Relaxed structures from a DFT study of Be on In's site at the P core of the 90° Shockley partial in InP (F-43m)

They can include metastable forms and reference structures, such as a clean host or a free molecule. Learned potentials proposed many of the starting structures, and made any amorphous part.

The defect in the dipole's cell (BeIn287P288, net moment 1 μB), relaxed in r2SCAN:
576
Lattice="20.4103 -20.5032 0.021 22.9027 20.5032 -0.0398 0 0 16.707" pbc="T T T"
P 11.419 -10.675 0.021
In 8.954 -6.378 0.015
P 37.686 -3.929 -0.005
P 8.856 -3.818 0.014
In 3.963 -2.985 0.004
In 18.944 -2.991 -0.004
P 19.352 -0.452 -0.008
In 8.182 0.42 0.042
P 36.879 2.934 -0.006
P 22.07 2.989 -0.011
In 17.375 3.903 -0.007
In 24.493 3.86 -0.013
P 31.883 6.347 0.037
P 17.436 6.445 0.004
P 24.599 6.417 -0.006
In 34.305 7.241 -0.008
In 19.83 7.283 -0.005
In 27.024 7.253 0
P 12.643 9.804 -0.017
P 19.838 9.833 0.003
P 27.055 9.818 -0.006
In 15.038 10.634 0.032
In 22.235 10.692 -0.01
In 29.474 10.675 0.007
P 29.442 13.241 -0.016
P 22.181 13.25 -0.016
In 17.383 14.027 -0.006
In 24.587 14.1 -0.022
In 19.629 17.493 -0.033
P 3.546 -0.443 0.056
In 31.856 3.762 0.107
P 15.001 13.177 0.089
In 33.073 -3.101 0.249
In 14.552 0.605 0.185
P 33.909 -0.635 0.895
In 12.032 0.606 1.484
P 35.984 -0.633 1.733
P 12.754 -3.726 1.933
In 12.675 -6.309 2.031
In 29.643 -3.055 1.985
P 30.038 -0.5 1.988
In 25.392 0.436 1.981
In 40.842 0.444 2.034
P 11.422 3.048 2.015
In 6.754 3.906 2.031
In 9.063 7.3 2.027
In 23.22 17.508 2.048
P 22.845 20.056 2.041
P 17.626 -17.509 2.088
In 20.035 -16.648 2.092
P 19.915 -14.094 2.091
P 27.084 -14.054 2.065
In 15.031 -13.27 2.097
In 22.321 -13.236 2.089
P 15.042 -10.688 2.092
P 22.291 -10.681 2.086
P 29.446 -10.666 2.071
In 31.846 -9.854 2.071
In 10.216 -9.775 2.115
In 17.47 -9.825 2.092
In 24.69 -9.812 2.085
P 17.528 -7.256 2.096
P 24.728 -7.261 2.081
P 31.818 -7.315 2.052
P 10.234 -7.185 2.101
In 19.96 -6.403 2.086
In 27.131 -6.41 2.074
P 27.235 -3.858 2.062
P 5.222 -3.822 2.105
P 20.129 -3.843 2.087
In 36.472 -3.149 2.082
In 22.57 -2.974 2.055
In 7.645 -2.927 2.139
In 15.281 -2.94 2.059
P 15.878 -0.441 2.118
P 22.944 -0.428 2.055
In 4.78 0.434 2.128
In 18.265 0.435 2.101
P 4.394 2.979 2.069
P 18.501 2.987 2.082
P 25.71 2.986 2.062
In 35.536 3.714 2.079
In 28.176 3.79 2.056
In 20.901 3.855 2.082
In 13.784 3.957 2.053
P 35.509 6.314 2.068
P 21.002 6.412 2.086
P 28.247 6.368 2.078
P 13.837 6.487 2.082
In 30.676 7.226 2.13
In 16.245 7.271 2.094
In 23.406 7.277 2.084
P 16.242 9.813 2.116
P 23.435 9.838 2.082
P 30.707 9.811 2.095
In 18.632 10.666 2.093
In 25.848 10.689 2.081
P 18.581 13.217 2.093
P 25.812 13.253 2.071
In 20.966 14.086 2.075
In 28.228 14.118 2.076
P 20.832 16.642 2.057
In 34.205 -6.528 2.215
P 33.03 2.879 2.248
P 7.24 -0.385 2.251
P 34.115 -3.99 2.37
In 32.336 0.407 2.637
P 12.32 -0.428 3.874
In 28.83 0.408 4.027
In 37.067 0.419 3.984
P 30.619 -4.051 4.124
In 26.109 -2.99 4.15
In 11.639 -2.902 4.092
P 26.438 -0.441 4.129
P 39.557 -0.438 4.053
P 14.921 2.986 4.124
P 36.846 2.965 4.148
P 7.881 3.108 4.141
In 39.285 3.833 4.129
In 10.267 3.959 4.114
P 10.255 6.495 4.118
P 24.435 16.645 4.142
In 19.615 17.522 4.127
P 21.23 -17.52 4.18
In 23.626 -16.656 4.181
P 16.277 -14.108 4.179
P 23.508 -14.104 4.178
In 18.697 -13.249 4.177
In 25.901 -13.242 4.171
P 11.424 -10.685 4.194
P 18.68 -10.688 4.176
P 25.856 -10.694 4.173
In 28.252 -9.859 4.166
In 13.838 -9.774 4.171
In 21.095 -9.83 4.174
P 21.147 -7.272 4.173
P 28.25 -7.323 4.17
P 13.868 -7.187 4.151
In 30.661 -6.571 4.171
In 16.32 -6.369 4.18
In 23.555 -6.402 4.167
In 9.031 -6.253 4.193
P 37.675 -3.9 4.19
P 16.444 -3.803 4.186
P 23.698 -3.847 4.164
P 9.065 -3.643 4.196
In 3.936 -2.997 4.183
In 18.921 -2.973 4.169
P 3.545 -0.451 4.174
P 19.349 -0.435 4.225
In 1.133 0.432 4.15
In 14.717 0.419 4.203
In 21.789 0.433 4.17
P 29.357 2.933 4.184
P 22.086 2.985 4.164
In 17.314 3.841 4.165
In 24.51 3.851 4.152
P 31.88 6.343 4.243
P 17.406 6.396 4.182
P 24.616 6.415 4.164
In 34.309 7.228 4.163
In 12.648 7.318 4.163
In 19.804 7.253 4.174
In 27.041 7.262 4.163
P 19.825 9.809 4.178
P 27.082 9.836 4.163
P 12.628 9.855 4.161
In 15.041 10.628 4.207
In 22.222 10.676 4.171
In 29.503 10.72 4.175
P 22.172 13.235 4.163
P 29.51 13.305 4.158
In 17.382 14.049 4.183
In 24.575 14.087 4.157
In 31.848 3.76 4.333
P 15.013 13.166 4.258
In 8.351 0.596 4.37
In 32.909 -3.13 4.476
P 32.246 -0.637 5.123
In 10.866 0.602 5.67
P 30.17 -0.636 5.95
P 36.115 -0.504 6.138
In 40.811 0.429 6.145
In 29.587 -3.133 6.235
In 25.358 0.454 6.247
P 11.429 3.051 6.178
In 20.895 3.84 6.25
In 28.135 3.839 6.248
In 13.817 3.886 6.22
P 13.825 6.438 6.238
In 9.064 7.29 6.221
P 25.804 13.234 6.242
In 20.963 14.094 6.247
In 28.218 14.096 6.24
P 20.817 16.653 6.222
In 23.209 17.517 6.224
P 22.847 20.07 6.191
P 17.599 -17.52 6.261
In 20.016 -16.662 6.266
P 19.903 -14.105 6.269
P 27.083 -14.062 6.272
In 15.071 -13.228 6.268
In 22.311 -13.249 6.267
P 15.056 -10.659 6.256
P 22.279 -10.692 6.267
P 29.447 -10.672 6.259
In 31.849 -9.858 6.286
In 10.219 -9.778 6.282
In 17.483 -9.816 6.263
In 24.679 -9.826 6.259
P 17.535 -7.255 6.256
P 24.71 -7.275 6.262
P 31.833 -7.321 6.293
P 10.236 -7.187 6.278
In 19.962 -6.406 6.26
In 27.114 -6.447 6.263
In 12.677 -6.311 6.264
P 27.191 -3.896 6.261
P 5.204 -3.85 6.261
P 20.114 -3.849 6.255
P 12.749 -3.722 6.269
In 36.488 -3.053 6.274
In 22.543 -2.98 6.257
In 7.617 -2.939 6.262
In 15.261 -2.923 6.3
P 7.017 -0.441 6.314
P 22.944 -0.438 6.26
In 4.636 0.432 6.289
In 18.125 0.433 6.305
P 4.386 2.985 6.254
P 18.483 2.977 6.255
P 25.689 2.999 6.255
In 35.634 3.835 6.28
In 6.756 3.895 6.258
P 21 6.4 6.258
P 28.235 6.402 6.265
P 35.557 6.398 6.255
In 16.226 7.259 6.269
In 23.407 7.263 6.252
In 30.666 7.253 6.309
P 16.232 9.805 6.295
P 23.434 9.825 6.255
P 30.703 9.83 6.271
In 18.627 10.654 6.264
In 25.849 10.67 6.253
P 18.583 13.205 6.263
In 34.226 -6.521 6.367
P 15.657 -0.38 6.417
P 33.216 2.933 6.435
P 34.169 -3.979 6.485
In 33.83 0.452 6.828
P 10.573 -0.446 8.047
In 29.132 0.413 8.207
In 37.351 0.398 8.172
In 25.895 -13.197 8.347
P 25.874 -10.651 8.349
In 28.277 -9.808 8.347
P 13.9 -7.233 8.329
P 16.496 -3.844 8.349
In 11.279 -2.923 8.262
P 19.355 -0.454 8.347
P 39.741 -0.456 8.28
P 26.638 -0.435 8.263
In 1.111 0.426 8.35
In 21.766 0.437 8.333
P 36.875 2.932 8.35
P 7.933 2.988 8.324
P 22.072 2.986 8.344
P 29.392 2.959 8.319
P 14.987 3.117 8.333
In 39.288 3.848 8.325
In 10.29 3.912 8.278
In 17.375 3.903 8.344
In 24.494 3.859 8.344
P 24.6 6.416 8.349
P 10.252 6.453 8.303
In 34.306 7.241 8.348
In 12.649 7.276 8.329
In 19.83 7.283 8.347
P 12.634 9.817 8.348
P 27.056 9.813 8.35
In 22.234 10.692 8.342
P 29.443 13.241 8.338
P 22.18 13.25 8.335
In 17.38 14.03 8.35
In 24.586 14.099 8.33
P 24.451 16.658 8.31
In 19.619 17.489 8.323
P 21.221 -17.523 8.355
In 23.616 -16.655 8.36
P 16.28 -14.095 8.361
P 23.512 -14.098 8.356
In 18.7 -13.239 8.36
P 11.42 -10.675 8.376
P 18.678 -10.677 8.357
In 13.846 -9.807 8.353
In 21.094 -9.822 8.356
P 21.143 -7.262 8.355
P 28.302 -7.259 8.355
In 8.954 -6.378 8.368
In 16.343 -6.4 8.352
In 23.556 -6.397 8.355
In 30.701 -6.416 8.38
P 30.757 -3.854 8.398
P 37.67 -3.927 8.359
P 8.857 -3.818 8.367
P 23.706 -3.837 8.351
In 3.961 -2.985 8.356
In 18.951 -2.993 8.358
In 26.12 -2.966 8.356
P 3.545 -0.443 8.409
In 8.182 0.421 8.395
P 31.884 6.347 8.396
P 17.435 6.445 8.354
In 27.027 7.247 8.361
P 19.837 9.834 8.354
In 15.033 10.638 8.386
In 29.474 10.674 8.361
P 14.994 13.184 8.444
In 14.552 0.606 8.537
In 31.867 3.762 8.477
In 33.163 -3.09 8.652
P 33.915 -0.615 9.268
In 12.032 0.606 9.836
P 35.993 -0.632 10.096
P 12.754 -3.726 10.286
P 17.626 -17.509 10.441
In 20.036 -16.648 10.446
P 19.915 -14.095 10.445
P 27.084 -14.055 10.422
In 22.32 -13.237 10.443
P 15.041 -10.69 10.447
P 22.29 -10.682 10.441
P 29.445 -10.667 10.433
In 17.47 -9.825 10.449
In 24.689 -9.814 10.442
P 24.725 -7.263 10.441
In 19.96 -6.404 10.45
In 27.127 -6.413 10.447
In 12.675 -6.31 10.385
P 27.233 -3.862 10.444
In 15.281 -2.94 10.413
P 30.035 -0.523 10.377
P 22.945 -0.428 10.413
In 25.392 0.437 10.353
In 40.846 0.445 10.393
P 4.394 2.978 10.424
P 11.422 3.049 10.368
P 18.5 2.987 10.434
P 25.71 2.986 10.42
In 35.533 3.708 10.438
In 28.176 3.786 10.45
In 6.754 3.905 10.386
In 20.901 3.855 10.434
In 13.784 3.958 10.404
P 35.508 6.31 10.424
P 21.002 6.412 10.437
P 28.248 6.364 10.444
P 13.836 6.488 10.434
In 9.063 7.3 10.384
In 16.244 7.271 10.445
In 23.406 7.277 10.438
P 23.435 9.838 10.434
P 30.707 9.811 10.45
In 18.632 10.666 10.445
In 25.848 10.689 10.434
P 18.581 13.217 10.445
P 25.812 13.253 10.423
In 20.967 14.085 10.428
In 28.227 14.118 10.428
P 20.833 16.642 10.408
In 23.22 17.507 10.4
P 22.848 20.056 10.397
In 15.029 -13.272 10.452
In 31.846 -9.856 10.453
In 10.216 -9.775 10.469
P 17.528 -7.257 10.454
P 31.82 -7.319 10.474
P 10.234 -7.186 10.455
P 5.221 -3.822 10.456
P 20.129 -3.843 10.458
In 36.476 -3.149 10.467
In 22.571 -2.974 10.457
In 7.645 -2.927 10.491
P 15.878 -0.441 10.47
In 4.779 0.434 10.481
In 18.265 0.435 10.454
In 30.676 7.225 10.488
P 16.241 9.813 10.466
In 34.209 -6.526 10.579
In 29.645 -3.075 10.553
P 7.239 -0.385 10.604
P 33.029 2.859 10.615
P 34.122 -3.994 10.79
In 32.324 0.384 11.044
P 12.32 -0.428 12.226
In 37.07 0.42 12.345
In 11.637 -2.902 12.444
P 39.56 -0.437 12.41
P 21.231 -17.518 12.533
In 23.627 -16.653 12.535
P 16.28 -14.106 12.533
P 23.51 -14.101 12.532
In 18.7 -13.245 12.532
In 25.902 -13.236 12.527
P 11.423 -10.687 12.548
P 18.686 -10.685 12.531
P 25.86 -10.688 12.528
In 13.836 -9.775 12.526
In 21.102 -9.824 12.532
In 28.253 -9.844 12.527
P 21.159 -7.267 12.531
P 28.253 -7.313 12.535
P 13.866 -7.188 12.505
In 16.319 -6.369 12.535
In 23.569 -6.392 12.537
In 9.03 -6.253 12.546
P 16.439 -3.802 12.543
P 23.754 -3.841 12.542
P 9.064 -3.643 12.549
In 3.937 -2.996 12.535
In 18.914 -2.971 12.531
P 3.546 -0.451 12.528
P 26.434 -0.448 12.487
In 28.844 0.347 12.461
In 1.136 0.434 12.505
In 21.788 0.436 12.527
P 14.921 2.985 12.474
P 22.083 2.988 12.518
P 36.851 2.966 12.503
P 7.881 3.106 12.495
In 17.314 3.841 12.516
In 39.288 3.836 12.483
In 24.507 3.851 12.511
In 10.267 3.958 12.468
P 17.406 6.396 12.533
P 24.614 6.416 12.518
P 10.256 6.492 12.473
In 34.308 7.225 12.518
In 12.651 7.309 12.521
In 19.804 7.253 12.525
In 27.038 7.266 12.522
P 12.636 9.843 12.527
P 19.826 9.808 12.529
P 27.08 9.839 12.518
In 22.222 10.677 12.523
In 29.502 10.721 12.528
P 22.173 13.235 12.515
P 29.509 13.306 12.511
In 17.386 14.045 12.54
In 24.575 14.088 12.509
P 24.437 16.646 12.493
In 19.628 17.525 12.484
In 30.643 -6.489 12.567
P 37.695 -3.903 12.556
In 26.194 -3.009 12.598
P 19.347 -0.433 12.579
In 14.717 0.418 12.555
P 29.366 2.891 12.56
P 31.879 6.339 12.598
In 15.046 10.623 12.563
P 15.021 13.158 12.615
In 8.351 0.594 12.724
In 31.844 3.754 12.694
P 30.502 -3.98 12.759
In 32.848 -3.159 12.886
P 32.183 -0.683 13.522
In 10.866 0.6 14.024
P 30.093 -0.912 14.316
P 36.095 -0.505 14.485
In 40.814 0.433 14.501
P 11.43 3.049 14.531
P 22.85 20.071 14.546
P 17.606 -17.515 14.615
In 20.023 -16.655 14.619
P 19.913 -14.096 14.623
P 27.084 -14.061 14.626
In 15.072 -13.227 14.622
In 22.321 -13.232 14.621
P 15.057 -10.659 14.61
P 22.303 -10.672 14.62
P 29.449 -10.671 14.613
In 31.848 -9.852 14.641
In 10.218 -9.778 14.635
In 17.485 -9.814 14.617
In 24.704 -9.785 14.612
P 17.538 -7.254 14.609
P 10.234 -7.188 14.631
P 24.771 -7.229 14.616
In 19.966 -6.403 14.614
In 12.674 -6.311 14.617
In 27.172 -6.319 14.616
P 5.204 -3.849 14.615
P 20.122 -3.847 14.608
P 27.525 -3.785 14.615
P 12.745 -3.722 14.622
Be 29.64 -3.126 14.564
In 36.49 -3.051 14.627
In 22.555 -2.983 14.611
In 7.617 -2.939 14.616
P 22.941 -0.437 14.614
In 4.637 0.434 14.643
In 25.359 0.451 14.604
P 4.386 2.986 14.608
P 18.48 2.98 14.608
P 25.689 2.999 14.608
In 20.892 3.842 14.603
In 28.139 3.832 14.606
In 35.633 3.832 14.633
In 6.756 3.897 14.611
In 13.82 3.878 14.574
P 13.83 6.429 14.592
P 20.998 6.402 14.612
P 28.235 6.398 14.617
P 35.558 6.396 14.608
In 9.065 7.293 14.575
In 16.229 7.255 14.623
In 23.405 7.265 14.606
P 16.238 9.8 14.649
P 23.433 9.826 14.609
P 30.702 9.831 14.623
In 18.632 10.651 14.618
In 25.846 10.674 14.606
P 18.59 13.201 14.618
P 25.804 13.237 14.596
In 20.968 14.094 14.601
In 28.218 14.097 14.593
P 20.829 16.654 14.577
In 23.217 17.519 14.579
P 31.834 -7.322 14.65
In 34.225 -6.53 14.721
In 15.254 -2.921 14.654
P 7.017 -0.441 14.668
In 18.123 0.435 14.658
In 30.663 7.254 14.661
P 34.187 -3.995 14.845
P 15.655 -0.38 14.77
P 33.219 2.927 14.784
In 33.796 0.435 15.175
P 10.574 -0.446 16.402
P 30.659 -3.756 16.476
In 29.151 0.348 16.463
In 37.339 0.398 16.515
In 26.203 -2.984 16.615
In 11.278 -2.923 16.616
P 39.734 -0.454 16.63
P 26.637 -0.435 16.617
In 10.29 3.91 16.632
P 21.223 -17.52 16.709
In 23.617 -16.651 16.713
P 16.284 -14.092 16.714
P 23.516 -14.093 16.709
In 18.704 -13.235 16.712
In 25.897 -13.188 16.698
P 18.684 -10.674 16.709
P 25.881 -10.642 16.701
In 13.845 -9.806 16.705
In 21.101 -9.816 16.705
In 28.281 -9.788 16.694
P 21.156 -7.256 16.704
P 13.899 -7.233 16.682
P 28.313 -7.243 16.698
In 16.341 -6.399 16.703
In 23.571 -6.387 16.694
In 30.686 -6.316 16.686
P 16.491 -3.843 16.7
P 23.762 -3.832 16.681
In 1.113 0.429 16.704
In 21.764 0.44 16.683
P 29.398 2.917 16.654
P 7.933 2.988 16.677
P 14.988 3.115 16.69
In 39.291 3.85 16.677
P 10.253 6.451 16.655
In 12.652 7.267 16.681
P 24.454 16.659 16.667
